Relaxed structures: Pa-3 PtP2(100) on Pnnm FeP2(101)

1 cell of PtP2(100) on 1 of FeP2(101), with [001] along [10-1]; the film is strained by −1.6% and −1.7% in the plane and +0.8% along its normal. The learned potential PET-MAD placed the film on the substrate, for up to three pairs of terminations. DFT then relaxed up to 6 Å on each side of the interface, with the rest of the substrate held and the rest of the film rigid, and the same atoms of each slab alone.

The interface (20 Fe, 72 P and 16 Pt atoms), relaxed in r2SCAN+rVV10:
108
Lattice="5.6158 0 0 0 5.6211 0 0 0 60.48" pbc="T T F"
P 5.399 3.595 7.7
P 2.589 4.847 7.698
Fe 3.391 2.865 8.044
Fe 0.584 5.574 8.041
P 4.145 0.76 8.182
P 1.336 2.056 8.182
P 4.111 3.536 9.939
P 1.305 4.899 9.937
Fe 4.841 0.008 10.347
Fe 2.03 2.805 10.346
P 2.793 0.748 10.726
P 5.598 2.064 10.727
P 2.808 3.545 12.285
P 0 4.886 12.285
Fe 3.544 0 12.69
Fe 0.736 2.811 12.69
P 1.471 0.735 13.096
P 4.279 2.076 13.096
P 1.499 3.545 14.659
P 4.307 4.886 14.659
Fe 2.235 0 15.064
Fe 5.043 2.811 15.064
P 0.163 0.735 15.47
P 2.971 2.076 15.47
P 0.191 3.545 17.033
P 2.999 4.886 17.033
Fe 0.927 0 17.438
Fe 3.735 2.811 17.438
P 4.47 0.735 17.844
P 1.662 2.076 17.844
P 4.498 3.545 19.407
P 1.69 4.886 19.407
Fe 5.234 0 19.812
Fe 2.426 2.811 19.812
P 3.162 0.735 20.218
P 0.354 2.076 20.218
P 3.19 3.545 21.781
P 0.382 4.886 21.781
Fe 3.925 0 22.186
Fe 1.117 2.811 22.186
P 1.853 0.735 22.592
P 4.661 2.076 22.592
P 1.881 3.545 24.155
P 4.689 4.886 24.155
Fe 2.617 0 24.56
Fe 5.425 2.811 24.56
P 0.548 0.737 24.966
P 3.356 2.073 24.965
P 0.567 3.55 26.526
P 3.375 4.882 26.526
Fe 4.115 2.812 26.935
Fe 1.308 5.62 26.935
P 4.854 0.735 27.331
P 2.047 2.076 27.332
P 4.873 3.553 28.907
P 2.067 4.881 28.909
Fe 0.012 0.003 29.3
Fe 2.818 2.809 29.305
P 3.498 0.753 29.726
P 0.687 2.057 29.721
P 0.402 4.973 31.349
P 3.214 3.463 31.351
Pt 3.849 0.002 32.02
Pt 1.043 2.812 32.014
P 1.634 0.622 32.623
P 4.444 2.191 32.624
P 1.68 3.425 34.231
P 4.486 5.004 34.233
Pt 3.872 2.81 34.873
Pt 1.061 5.619 34.871
P 3.253 0.612 35.51
P 0.448 2.196 35.51
P 3.246 3.423 37.1
P 0.435 5.01 37.098
Pt 1.05 2.81 37.743
Pt 3.857 5.62 37.742
P 1.663 0.609 38.384
P 4.468 2.194 38.385
P 1.663 3.421 39.978
P 4.47 5.005 39.977
Pt 3.858 2.808 40.621
Pt 1.051 5.62 40.62
P 3.249 0.612 41.264
P 0.436 2.199 41.265
P 3.246 3.423 42.858
P 0.435 5.01 42.855
Pt 1.05 2.81 43.5
Pt 3.857 5.62 43.5
P 1.663 0.609 44.141
P 4.468 2.194 44.142
P 1.663 3.421 45.735
P 4.47 5.005 45.734
Pt 3.858 2.808 46.378
Pt 1.051 5.62 46.377
P 3.249 0.612 47.021
P 0.436 2.199 47.022
P 3.243 3.434 48.615
P 0.434 4.999 48.613
Pt 1.061 2.814 49.238
Pt 3.869 5.619 49.238
P 1.681 0.617 49.872
P 4.488 2.195 49.875
P 1.665 3.423 51.56
P 4.475 5.013 51.56
Pt 1.069 0.039 52.027
Pt 3.873 2.776 52.029
P 3.182 0.664 52.749
P 0.372 2.154 52.747

The strained slab of Pa-3 PtP2(100) alone (32 P and 16 Pt atoms), relaxed in r2SCAN+rVV10:
48
Lattice="5.6158 0 0 0 5.6211 0 0 0 34.56" pbc="T T F"
P 2.773 3.439 6.557
P 5.581 4.979 6.557
Pt 0.671 2.837 7.335
Pt 3.479 5.581 7.334
P 1.257 0.585 7.797
P 4.064 2.212 7.798
P 1.337 3.411 9.441
P 4.143 5.006 9.441
Pt 3.521 2.8 10.081
Pt 0.712 5.617 10.08
P 2.901 0.613 10.726
P 0.095 2.183 10.727
P 2.915 3.417 12.322
P 0.104 5.003 12.319
Pt 0.719 2.804 12.965
Pt 3.526 5.613 12.964
P 1.332 0.603 13.605
P 4.138 2.188 13.606
P 1.332 3.415 15.2
P 4.139 4.998 15.199
Pt 3.527 2.802 15.843
Pt 0.72 5.614 15.842
P 2.918 0.606 16.486
P 0.105 2.192 16.487
P 2.915 3.417 18.079
P 0.104 5.003 18.077
Pt 0.719 2.804 18.722
Pt 3.526 5.613 18.721
P 1.332 0.603 19.363
P 4.138 2.188 19.364
P 1.332 3.415 20.957
P 4.139 4.998 20.956
Pt 3.527 2.802 21.6
Pt 0.72 5.614 21.599
P 2.918 0.606 22.243
P 0.105 2.192 22.244
P 2.912 3.428 23.837
P 0.103 4.993 23.835
Pt 0.73 2.808 24.459
Pt 3.538 5.613 24.46
P 1.35 0.611 25.094
P 4.157 2.189 25.096
P 1.334 3.417 26.782
P 4.144 5.007 26.782
Pt 0.738 0.033 27.249
Pt 3.542 2.77 27.251
P 2.851 0.658 27.971
P 0.041 2.147 27.969
